Relaxed structures from a DFT study of a Ga dangling bond (backed by two As and one O) near the interface of Al2O3 on Ga-terminated GaAs(001)

They can include metastable forms and reference structures, such as a clean host or a free molecule. Learned potentials proposed many of the starting structures, and made any amorphous part.

A reaction's end (Al56As48Ga56H3O95, charge +1), relaxed in r2SCAN:
258
Lattice="11.3358 0 0 0 11.3358 0 -0.0466 0.1965 31.2178" pbc="T T T"
Ga 8.667 8.702 0.171
Ga 2.575 8.826 0.246
Ga 8.164 2.749 0.27
O 1.74 4.103 0.262
Ga 5.792 5.512 0.329
Ga 0.131 11.262 0.315
Ga 5.271 0.48 0.504
Ga 2.867 2.916 0.993
As 9.815 4.301 1.388
As 1.258 7.162 1.479
As 7.061 7.277 1.486
As 4.1 10.067 1.712
As 9.894 10.072 1.742
As 1.335 1.345 1.913
As 6.966 1.472 1.886
As 4.37 4.457 1.962
Ga 8.46 5.755 2.913
Ga 11.224 2.98 2.987
Ga 2.695 5.861 3.035
Ga 11.297 8.55 3.05
Ga 5.61 8.62 3.001
Ga 8.453 0.058 3.198
Ga 2.783 0.028 3.296
Ga 5.705 2.985 3.333
As 1.328 4.369 4.443
As 9.849 7.143 4.441
As 9.849 1.581 4.505
As 4.163 7.246 4.462
As 6.999 9.975 4.528
As 4.202 1.528 4.61
As 7.138 4.454 4.569
As 1.321 9.942 4.583
Ga 11.261 0.121 5.904
Ga 2.739 2.975 5.923
Ga 5.594 5.826 5.885
Ga 11.272 5.771 5.892
Ga 8.446 8.556 5.899
Ga 5.628 0.099 5.972
Ga 8.48 2.974 5.967
Ga 2.788 8.6 5.969
As 1.338 1.534 7.339
As 4.191 4.392 7.312
As 1.351 7.18 7.347
As 9.85 10.022 7.308
As 7.044 1.548 7.355
As 9.886 4.378 7.371
As 7.008 7.197 7.352
As 4.193 10.033 7.374
Ga 8.461 0.108 8.736
Ga 5.597 2.968 8.738
Ga 2.791 5.793 8.745
Ga 11.278 8.63 8.742
Ga 2.771 0.132 8.753
Ga 11.268 2.939 8.77
Ga 8.433 5.777 8.755
Ga 5.616 8.628 8.775
As 1.373 4.365 10.135
As 4.202 1.538 10.166
As 9.85 1.51 10.194
As 7.016 4.365 10.186
As 4.183 7.226 10.187
As 9.837 7.222 10.155
As 1.355 10.057 10.181
As 7.048 10.055 10.165
Ga 2.76 2.951 11.54
Ga 11.296 5.801 11.503
Ga 5.641 0.129 11.575
Ga 11.28 0.12 11.622
Ga 8.392 2.898 11.596
Ga 5.624 5.827 11.582
Ga 8.439 8.64 11.59
Ga 2.784 8.667 11.61
As 9.889 4.348 12.884
As 4.154 4.391 12.92
As 1.392 1.552 13.019
As 1.307 7.237 12.96
As 6.994 7.286 13.029
As 9.867 10.019 13.044
As 4.267 10.069 13.023
As 6.987 1.497 13.104
Ga 8.492 5.789 14.217
Ga 2.825 5.89 14.286
Ga 2.852 0.149 14.407
Ga 5.504 3.022 14.385
Ga 11.241 2.961 14.358
Ga 11.292 8.626 14.48
Ga 8.442 11.36 14.499
Ga 5.566 8.651 14.579
As 7.013 4.479 15.573
As 1.25 4.592 15.678
As 9.898 1.523 15.823
As 9.828 7.07 15.817
As 1.578 9.972 15.784
As 4.018 7.243 15.874
As 4.158 1.606 15.954
As 7.11 9.974 16.091
H 2.216 3.706 16.448
Ga 8.228 2.923 16.888
Ga 0.223 0.172 16.993
Ga 5.621 5.848 17.019
Ga 5.848 0.39 17.251
Ga 0.131 6.027 17.352
Ga 8.207 8.031 17.354
Ga 2.649 8.589 17.695
O 7.005 1.792 17.875
Ga 2.707 2.343 17.879
O 6.665 7.171 17.95
O 0.903 7.692 17.921
H 5.027 4.793 18.004
O 1.32 1.17 18.253
O 11.152 10.4 18.445
O 8.706 3.708 18.461
O 4.315 8.394 18.643
O 4.745 11.297 18.695
Al 11.094 8.697 18.835
O 11.29 5.046 18.901
O 9.431 7.979 18.872
O 2.932 3.776 18.984
O 2.317 9.953 19.242
Al 7.554 2.42 19.497
Al 5.818 7.61 19.544
Al 1.098 11.231 19.619
Al 10.04 3.856 19.676
Al 4.026 9.733 19.812
O 6.393 3.763 20.084
Al 4.425 4.035 20.128
Al 5.217 0.778 20.152
Al 1.369 4.747 20.171
O 4.906 6.031 20.222
O 6.932 0.742 20.305
O 9.153 2.282 20.289
O 1.873 6.59 20.289
O 0.364 3.157 20.354
O 7.334 6.89 20.402
O 6.075 9.31 20.404
Al 8.873 7.667 20.593
O -0.014 8.6 20.606
O 4.366 2.217 20.745
Al 7.251 5.179 20.813
O 10.898 11.259 20.797
O 9.061 4.896 20.858
O 1.861 0.861 21.023
Al 3.46 6.687 21.046
O 8.732 9.346 21.119
O 3.852 8.428 21.168
Al 7.332 10.483 21.204
O 4.281 10.996 21.202
O 3.052 4.628 21.262
Al 9.739 1.114 21.364
Al 0.567 7.071 21.429
Al 10.39 9.785 21.622
Al 0.905 2.192 21.686
O 0.305 5.283 21.659
Al 3.384 1.171 21.865
O 9.89 7.121 22.051
O 8.566 0.226 22.227
Al 5.013 9.265 22.28
Al 9.989 5.245 22.409
O 6.767 5.19 22.524
O 10.768 1.84 22.623
O 2.18 2.718 22.827
O 6.466 10.315 22.837
O 3.535 6.531 22.911
Al 2.978 4.473 23.037
O 1.049 7.668 23.035
O 6.04 7.857 23.032
O 6.672 2.09 23.263
O 9.021 3.836 23.312
Al 5.394 6.169 23.326
O 10.751 9.674 23.346
O 3.993 0.817 23.485
Al 7.23 3.776 23.515
O 4.634 4.359 23.605
O 3.717 9.381 23.621
Al 7.66 0.331 23.764
Al 2.643 7.895 23.819
Al 10.645 7.604 23.854
Al 9.845 2.445 24.016
O 10.636 5.807 24.035
Al 7.145 8.835 24.099
O 1.49 0.676 24.292
Al 5.341 1.597 24.291
Al 0.379 10.656 24.496
Al 3.078 10.872 24.491
Al 1.545 2.559 24.634
O 2.032 4.428 24.564
O 8.248 10.17 24.563
O 8.774 7.792 24.685
O 8.762 1.378 24.843
O 11.162 3.074 24.967
O 1.757 9.674 25.042
O 5.29 6.273 25.076
O 6.426 0.478 25.219
O 6.812 4.199 25.158
Al 5.002 4.439 25.407
Al 10.867 4.792 25.417
O 4.675 2.634 25.518
O 2.32 7.166 25.488
Al 9.476 9.373 25.521
O 11.015 8.156 25.591
O 6.11 8.942 25.624
O 10.6 10.77 25.839
Al 2.244 5.443 26.035
O 3.989 11.379 25.963
O 9.385 5.121 26.337
Al 5.845 7.32 26.345
Al 1.329 8.446 26.26
Al 7.796 1.138 26.432
O 2.032 2.296 26.39
Al 5.654 10.508 26.394
Al 8.955 7.083 26.517
Al 3.708 1.72 26.622
O 3.757 4.845 26.65
Al 7.599 4.557 26.719
O 0.624 5.221 26.749
O 7.33 6.49 26.817
O 7.926 2.772 27.042
O 8.86 8.895 27.105
O 4.605 7.22 27.586
Al 10.543 11.085 27.569
O 6.69 11.48 27.621
O 9.081 0.684 27.813
Al 0.865 2.294 27.792
O 6.048 4.513 27.804
O 2.092 9.002 27.775
O 4.836 9.822 27.869
O 0.707 0.547 28.03
O 10.675 3.155 28
O 9.94 6.906 28.007
Al 10.395 5.164 28.116
O 4.357 1.67 28.235
Al 4.506 5.526 28.266
Al 9.014 2.644 28.437
Al 3.749 8.52 28.41
O 11.009 9.686 28.51
O 8.626 4.505 28.753
Al 9.653 8.541 28.775
Al 4.825 11.3 28.794
Al 1.426 10.345 28.929
O 1.863 2.836 29.136
O 3.02 5.389 29.107
Al 7.691 11.451 29.233
Al 6.949 4.853 29.296
O 3.023 11.287 29.309
Al 3.14 1.717 29.551
O 0.096 5.341 29.594
O 5.679 6.029 29.731
O 8.428 9.839 29.718
Al 1.712 4.578 29.802
O 8.282 1.845 29.887
O 3.526 8.476 30.09
O 6.011 11.445 30.099
H 10.777 0.962 30.394
O 9.784 7.725 30.479
O 1.169 10.139 30.712
O 6.904 4.229 30.934
O 3.947 1.98 31.069
Ga 10.859 6.263 31.148

A reaction's end (Al56As48Ga56H3O95, charge +1), relaxed in HSE06:
258
Lattice="11.3358 0 0 0 11.3358 0 -0.0466 0.1965 31.2178" pbc="T T T"
O 1.755 4.097 0.248
Ga 8.669 8.702 0.162
Ga 2.573 8.824 0.233
Ga 8.169 2.747 0.255
Ga 5.804 5.494 0.33
Ga 0.134 11.254 0.321
Ga 5.27 0.471 0.489
Ga 2.871 2.906 0.982
As 9.823 4.287 1.382
As 1.268 7.145 1.469
As 7.076 7.26 1.484
As 4.112 10.048 1.703
As 9.905 10.049 1.746
As 1.348 1.33 1.917
As 6.978 1.453 1.87
As 4.384 4.435 1.964
Ga 8.472 5.731 2.909
Ga 11.23 2.961 2.984
Ga 2.703 5.837 3.029
Ga 11.309 8.522 3.047
Ga 5.62 8.595 2.995
Ga 8.46 0.035 3.193
Ga 5.72 2.954 3.328
Ga 2.798 11.337 3.292
As 1.346 4.334 4.442
As 9.867 7.107 4.437
As 9.864 1.549 4.502
As 4.179 7.212 4.456
As 7.015 9.941 4.524
As 4.226 1.49 4.603
As 7.157 4.42 4.563
As 1.34 9.907 4.577
Ga 11.278 0.082 5.898
Ga 2.761 2.928 5.916
Ga 11.288 5.733 5.89
Ga 5.611 5.785 5.88
Ga 8.464 8.515 5.893
Ga 5.645 0.058 5.971
Ga 8.496 2.937 5.965
Ga 2.804 8.559 5.966
As 1.373 1.475 7.334
As 4.216 4.339 7.306
As 1.372 7.133 7.345
As 7.035 7.145 7.346
As 9.876 9.97 7.302
As 7.066 1.501 7.353
As 9.911 4.332 7.369
As 4.216 9.983 7.372
Ga 8.486 0.054 8.724
Ga 5.62 2.915 8.74
Ga 2.81 5.733 8.737
Ga 11.298 8.576 8.747
Ga 2.789 0.057 8.766
Ga 11.311 2.89 8.751
Ga 8.457 5.724 8.758
Ga 5.639 8.57 8.766
As 1.396 4.313 10.14
As 9.91 1.447 10.157
As 4.221 1.477 10.164
As 7.046 4.306 10.192
As 4.209 7.155 10.171
As 9.87 7.158 10.167
As 1.388 9.964 10.209
As 7.081 9.987 10.151
Ga 2.781 2.889 11.541
Ga -0.011 5.741 11.533
Ga 5.663 11.386 11.548
Ga 8.478 2.838 11.553
Ga 5.645 5.775 11.582
Ga 2.799 8.526 11.637
Ga 8.465 8.575 11.592
Ga 11.31 11.395 11.615
As 4.187 4.322 12.918
As 9.921 4.286 12.907
As 7.1 1.403 13.005
As 1.393 1.509 13.021
As 7.016 7.226 13.036
As 9.919 9.939 13.036
As 4.293 9.957 12.988
As 1.359 7.081 13.06
Ga 5.668 2.952 14.23
Ga 8.518 5.735 14.234
Ga 2.858 11.38 14.314
Ga 11.273 2.927 14.415
Ga 2.862 5.687 14.44
Ga 0.004 8.562 14.497
Ga 8.47 11.266 14.471
Ga 5.566 8.562 14.589
As 4.426 1.41 15.647
As 7.013 4.434 15.58
As 9.868 1.464 15.797
As 9.843 7.037 15.824
As 1.593 9.963 15.803
As 1.327 4.303 15.944
As 4.005 7.187 15.925
As 7.135 9.898 16.08
H 3.596 2.311 16.545
Ga 8.242 2.89 16.898
Ga 0.186 0.157 16.989
Ga 5.607 5.79 17.061
Ga 5.935 0.336 17.265
Ga 0.15 6.003 17.329
Ga 8.203 7.974 17.365
Ga 2.627 8.617 17.732
O 7.018 1.785 17.892
Ga 1.824 2.943 17.919
O 0.895 7.689 17.936
H 5.005 4.698 18.042
O 6.646 7.133 17.969
O 1.183 1.248 18.255
O 11.156 10.39 18.449
O 8.712 3.703 18.459
O 4.304 8.434 18.639
O 4.79 11.294 18.659
Al 11.078 8.69 18.844
O 11.269 5.06 18.909
O 9.412 7.98 18.885
O 2.726 4.002 19.085
O 2.323 10.015 19.234
Al 7.537 2.464 19.514
Al 5.783 7.635 19.548
Al 1.078 11.27 19.616
Al 10.008 3.905 19.704
Al 4.042 9.784 19.806
Al 5.184 0.851 20.091
O 6.38 3.809 20.087
Al 4.361 4.116 20.117
Al 1.355 4.834 20.214
O 4.866 6.066 20.21
O 6.895 0.799 20.319
O 9.123 2.342 20.332
O 1.855 6.653 20.345
O 0.346 3.196 20.356
O 7.296 6.933 20.425
O 6.051 9.347 20.411
Al 8.841 7.703 20.606
O 11.292 8.632 20.616
O 4.309 2.288 20.673
Al 7.214 5.22 20.828
O 10.87 11.295 20.789
O 9.027 4.959 20.862
O 1.831 0.905 21.021
Al 3.447 6.723 21.093
O 8.702 9.39 21.103
O 3.859 8.465 21.164
Al 7.297 10.532 21.203
O 4.267 11.074 21.157
O 3.065 4.709 21.337
Al 9.719 1.15 21.37
Al 0.537 7.121 21.459
Al 10.355 9.823 21.617
Al 0.883 2.231 21.694
O 0.259 5.332 21.659
Al 3.374 1.217 21.824
O 9.86 7.17 22.07
O 8.546 0.255 22.224
Al 5.021 9.272 22.284
Al 9.953 5.295 22.418
O 6.736 5.223 22.538
O 10.748 1.873 22.626
O 2.152 2.762 22.835
O 6.453 10.345 22.84
O 3.545 6.605 22.954
Al 2.978 4.495 23.084
O 1.032 7.707 23.055
O 6.041 7.887 23.055
O 6.655 2.128 23.273
O 9.001 3.876 23.311
O 10.73 9.708 23.34
Al 5.38 6.206 23.368
O 3.974 0.876 23.456
Al 7.208 3.811 23.524
O 3.714 9.43 23.607
O 4.625 4.408 23.656
Al 7.646 0.361 23.763
Al 2.626 7.957 23.84
Al 10.627 7.643 23.861
Al 9.822 2.484 24.012
O 10.616 5.845 24.036
Al 7.139 8.867 24.115
O 1.477 0.694 24.283
Al 5.324 1.627 24.293
Al 0.371 10.672 24.488
Al 3.069 10.919 24.459
Al 1.522 2.581 24.632
O 2.006 4.457 24.582
O 8.239 10.203 24.57
O 8.769 7.829 24.698
O 8.75 1.407 24.836
O 11.144 3.104 24.96
O 1.758 9.688 25.013
O 5.311 6.303 25.113
O 6.416 0.507 25.213
O 6.822 4.231 25.171
Al 10.871 4.823 25.407
O 4.674 2.663 25.529
Al 5.02 4.472 25.45
O 2.308 7.199 25.5
Al 9.469 9.404 25.524
O 11.008 8.193 25.59
O 6.114 8.969 25.639
O 10.603 10.791 25.839
O 3.984 11.415 25.93
Al 2.236 5.476 26.044
O 9.393 5.149 26.334
Al 1.318 8.481 26.255
Al 7.788 1.159 26.423
O 2.016 2.308 26.383
Al 5.864 7.351 26.373
Al 5.644 10.54 26.38
Al 8.965 7.112 26.521
Al 3.696 1.743 26.611
Al 7.614 4.584 26.73
O 3.746 4.881 26.655
O 0.616 5.245 26.749
O 7.346 6.52 26.842
O 7.919 2.788 27.036
O 8.87 8.92 27.112
O 4.613 7.252 27.602
Al 10.535 11.098 27.57
O 6.684 11.499 27.609
O 9.072 0.694 27.8
Al 0.856 2.307 27.789
O 6.033 4.541 27.78
O 2.082 9.036 27.762
O 4.817 9.857 27.845
O 0.694 0.565 28.034
O 10.668 3.171 27.994
O 9.953 6.927 28.004
Al 10.401 5.183 28.098
O 4.343 1.683 28.222
Al 4.491 5.557 28.27
Al 9.009 2.66 28.423
Al 3.738 8.555 28.395
O 11.009 9.707 28.513
O 8.605 4.523 28.72
Al 9.66 8.556 28.776
Al 4.82 11.323 28.78
Al 1.421 10.364 28.928
O 1.862 2.848 29.124
O 2.999 5.412 29.094
Al 7.691 11.461 29.216
Al 6.931 4.856 29.278
O 3.017 11.302 29.296
Al 3.132 1.725 29.54
O 0.087 5.34 29.589
O 5.66 6.013 29.736
O 8.426 9.851 29.719
Al 1.708 4.587 29.794
O 8.29 1.855 29.872
O 3.517 8.497 30.069
O 6.009 11.456 30.079
H 10.769 0.964 30.409
O 9.786 7.731 30.473
O 1.176 10.146 30.707
O 6.916 4.23 30.914
O 3.943 1.97 31.057
Ga 10.857 6.264 31.139

A reaction's end (Al56As48Ga56H3O95, charge +1), relaxed in HSE06:
258
Lattice="11.3358 0 0 0 11.3358 0 -0.0466 0.1965 31.2178" pbc="T T T"
O 1.754 4.1 0.241
Ga 8.67 8.7 0.16
Ga 2.57 8.825 0.236
Ga 8.166 2.746 0.255
Ga 5.802 5.497 0.325
Ga 0.134 11.258 0.32
Ga 5.267 0.474 0.49
Ga 2.868 2.91 0.979
As 9.816 4.294 1.387
As 1.258 7.152 1.475
As 7.069 7.268 1.483
As 4.103 10.058 1.708
As 9.898 10.059 1.744
As 1.341 1.34 1.919
As 6.967 1.465 1.876
As 4.376 4.445 1.962
Ga 8.465 5.746 2.914
Ga 11.225 2.974 2.99
Ga 2.697 5.849 3.034
Ga 5.615 8.608 2.999
Ga 11.301 8.536 3.053
Ga 8.454 0.049 3.196
Ga 5.709 2.971 3.335
Ga 2.792 11.354 3.299
As 9.855 7.128 4.448
As 9.854 1.568 4.507
As 1.336 4.354 4.451
As 4.17 7.231 4.461
As 7.005 9.961 4.531
As 4.212 1.513 4.617
As 7.145 4.441 4.571
As 1.328 9.927 4.585
Ga 11.269 0.107 5.908
Ga 2.746 2.954 5.935
Ga 5.601 5.812 5.889
Ga 11.279 5.756 5.901
Ga 8.454 8.542 5.906
Ga 5.636 0.082 5.982
Ga 8.486 2.96 5.972
Ga 2.796 8.582 5.973
As 4.203 4.374 7.32
As 9.862 10.005 7.317
As 1.349 1.506 7.355
As 7.054 1.531 7.365
As 9.895 4.359 7.38
As 1.361 7.163 7.356
As 7.018 7.179 7.362
As 4.203 10.01 7.383
Ga 8.476 0.095 8.746
Ga 2.778 0.093 8.776
Ga 11.28 2.92 8.78
Ga 5.609 2.95 8.751
Ga 2.801 5.772 8.757
Ga 8.443 5.757 8.768
Ga 5.626 8.607 8.788
Ga 11.291 8.614 8.756
As 1.384 4.344 10.148
As 4.208 1.516 10.173
As 9.87 1.492 10.209
As 7.03 4.344 10.208
As 4.194 7.201 10.204
As 9.856 7.199 10.168
As 1.371 10.013 10.222
As 7.064 10.036 10.173
Ga 11.314 5.783 11.526
Ga 5.656 0.114 11.575
Ga 11.303 0.108 11.644
Ga 2.761 2.916 11.557
Ga 8.421 2.883 11.617
Ga 5.629 5.803 11.602
Ga 8.462 8.625 11.596
Ga 2.786 8.597 11.662
As 4.167 4.349 12.934
As 9.925 4.326 12.914
As 1.341 7.135 13.045
As 7.009 7.27 13.036
As 4.261 10.065 13.02
As 1.393 1.543 13.056
As 7.01 1.48 13.104
As 9.898 9.989 13.053
Ga 8.543 5.799 14.219
Ga 2.897 0.173 14.437
Ga 5.471 2.941 14.391
Ga 11.305 3.004 14.439
Ga 2.78 5.679 14.412
Ga -0.008 8.597 14.494
Ga 5.574 8.668 14.545
Ga 8.454 11.337 14.481
As 7.046 4.424 15.538
As 9.895 1.504 15.796
As 9.861 7.07 15.838
As 3.937 7.27 15.838
As 1.592 9.98 15.79
As 4.122 1.652 16.001
As 1.381 4.328 15.977
As 7.102 9.993 16.081
Ga 5.841 6.17 16.663
Ga 8.265 2.891 16.917
Ga 0.232 0.2 16.994
Ga 5.822 0.419 17.241
Ga 0.18 5.992 17.342
Ga 8.271 8.121 17.352
Ga 2.379 2.71 17.628
Ga 2.609 8.666 17.745
H 5.294 4.281 17.781
H 4.594 4.572 17.819
O 7.004 1.803 17.884
O 6.706 7.216 17.92
O 0.909 7.7 17.932
O 1.297 1.234 18.208
O 11.189 10.409 18.445
O 8.703 3.712 18.474
O 4.316 8.42 18.6
O 4.796 11.263 18.705
Al 11.105 8.709 18.846
O 11.259 5.079 18.929
O 9.427 8.028 18.882
O 2.872 3.881 19.009
O 2.346 9.992 19.245
Al 7.545 2.43 19.51
Al 5.782 7.621 19.526
Al 1.122 11.29 19.583
Al 10.028 3.881 19.697
Al 4.078 9.759 19.789
Al 5.21 0.794 20.143
O 6.358 3.778 20.05
O 4.869 6.007 20.121
Al 4.358 4.01 20.169
Al 1.361 4.762 20.156
O 6.922 0.771 20.32
O 9.139 2.305 20.308
O 1.875 6.593 20.307
O 0.351 3.172 20.359
O 7.303 6.9 20.376
O 6.085 9.328 20.385
Al 8.846 7.685 20.594
O -0.011 8.603 20.611
O 4.348 2.222 20.748
Al 7.216 5.188 20.799
O 10.894 11.275 20.788
O 9.024 4.918 20.861
O 1.852 0.882 21.019
Al 3.469 6.669 21.04
O 3.915 8.403 21.123
O 8.728 9.364 21.116
Al 7.328 10.502 21.203
O 4.283 11.006 21.195
O 3.061 4.646 21.31
Al 9.735 1.123 21.362
Al 0.561 7.072 21.429
O 0.278 5.296 21.649
Al 10.392 9.795 21.609
Al 0.895 2.208 21.687
Al 3.376 1.162 21.855
O 9.865 7.137 22.048
O 8.557 0.24 22.225
Al 5.024 9.253 22.272
Al 9.968 5.266 22.402
O 6.723 5.188 22.507
O 10.758 1.853 22.622
O 2.161 2.728 22.839
O 6.467 10.313 22.833
O 3.55 6.558 22.912
O 1.043 7.671 23.031
O 6.047 7.86 23.045
Al 2.971 4.467 23.069
O 6.658 2.105 23.27
O 9.003 3.854 23.307
O 10.746 9.677 23.336
Al 5.381 6.179 23.354
O 3.985 0.83 23.477
Al 7.212 3.789 23.514
O 4.62 4.378 23.643
O 3.707 9.388 23.588
Al 7.658 0.337 23.762
Al 10.639 7.619 23.843
Al 2.634 7.907 23.815
Al 9.827 2.461 24.005
O 10.621 5.822 24.025
Al 7.144 8.845 24.106
O 1.485 0.668 24.282
Al 5.333 1.602 24.296
Al 0.378 10.648 24.487
Al 3.076 10.878 24.47
Al 1.523 2.555 24.63
O 2.007 4.434 24.573
O 8.246 10.179 24.566
O 8.772 7.806 24.689
O 8.755 1.387 24.835
O 11.146 3.082 24.958
O 1.764 9.668 25.018
O 5.299 6.283 25.098
O 6.424 0.482 25.212
O 6.818 4.216 25.158
Al 5.014 4.448 25.437
Al 10.869 4.803 25.4
O 4.676 2.638 25.527
O 2.314 7.171 25.482
Al 9.477 9.378 25.516
O 11.016 8.168 25.578
O 6.113 8.949 25.63
O 10.605 10.769 25.834
O 3.989 11.384 25.94
Al 2.235 5.451 26.035
Al 1.327 8.453 26.246
O 9.39 5.132 26.327
Al 7.793 1.141 26.422
O 2.019 2.287 26.38
Al 5.856 7.33 26.359
Al 5.652 10.517 26.386
Al 8.961 7.091 26.513
Al 3.697 1.717 26.609
O 3.746 4.858 26.647
Al 7.61 4.567 26.721
O 0.615 5.228 26.741
O 7.34 6.501 26.827
O 7.918 2.773 27.03
O 8.872 8.9 27.103
O 4.608 7.235 27.591
Al 10.535 11.081 27.564
O 6.688 11.484 27.61
O 9.075 0.683 27.798
Al 0.854 2.292 27.786
O 6.033 4.526 27.777
O 2.084 9.013 27.759
O 4.827 9.835 27.855
O 0.693 0.549 28.03
O 10.668 3.158 27.991
O 9.947 6.91 27.999
Al 10.397 5.168 28.095
O 4.344 1.666 28.221
Al 4.49 5.539 28.261
Al 9.007 2.647 28.42
Al 3.739 8.536 28.398
O 11.008 9.69 28.51
O 8.603 4.509 28.716
Al 9.658 8.541 28.77
Al 4.818 11.306 28.783
Al 1.42 10.347 28.924
O 1.86 2.836 29.12
O 2.995 5.402 29.08
Al 7.689 11.452 29.217
Al 6.93 4.847 29.274
O 3.016 11.288 29.294
Al 3.13 1.713 29.537
O 0.083 5.331 29.586
O 5.657 6.005 29.728
O 8.425 9.843 29.714
Al 1.705 4.579 29.786
O 8.287 1.847 29.872
O 3.511 8.488 30.072
O 6.007 11.45 30.083
H 10.773 0.969 30.405
O 9.783 7.724 30.47
O 1.172 10.145 30.707
O 6.917 4.231 30.914
O 3.937 1.968 31.055
Ga 10.855 6.258 31.138
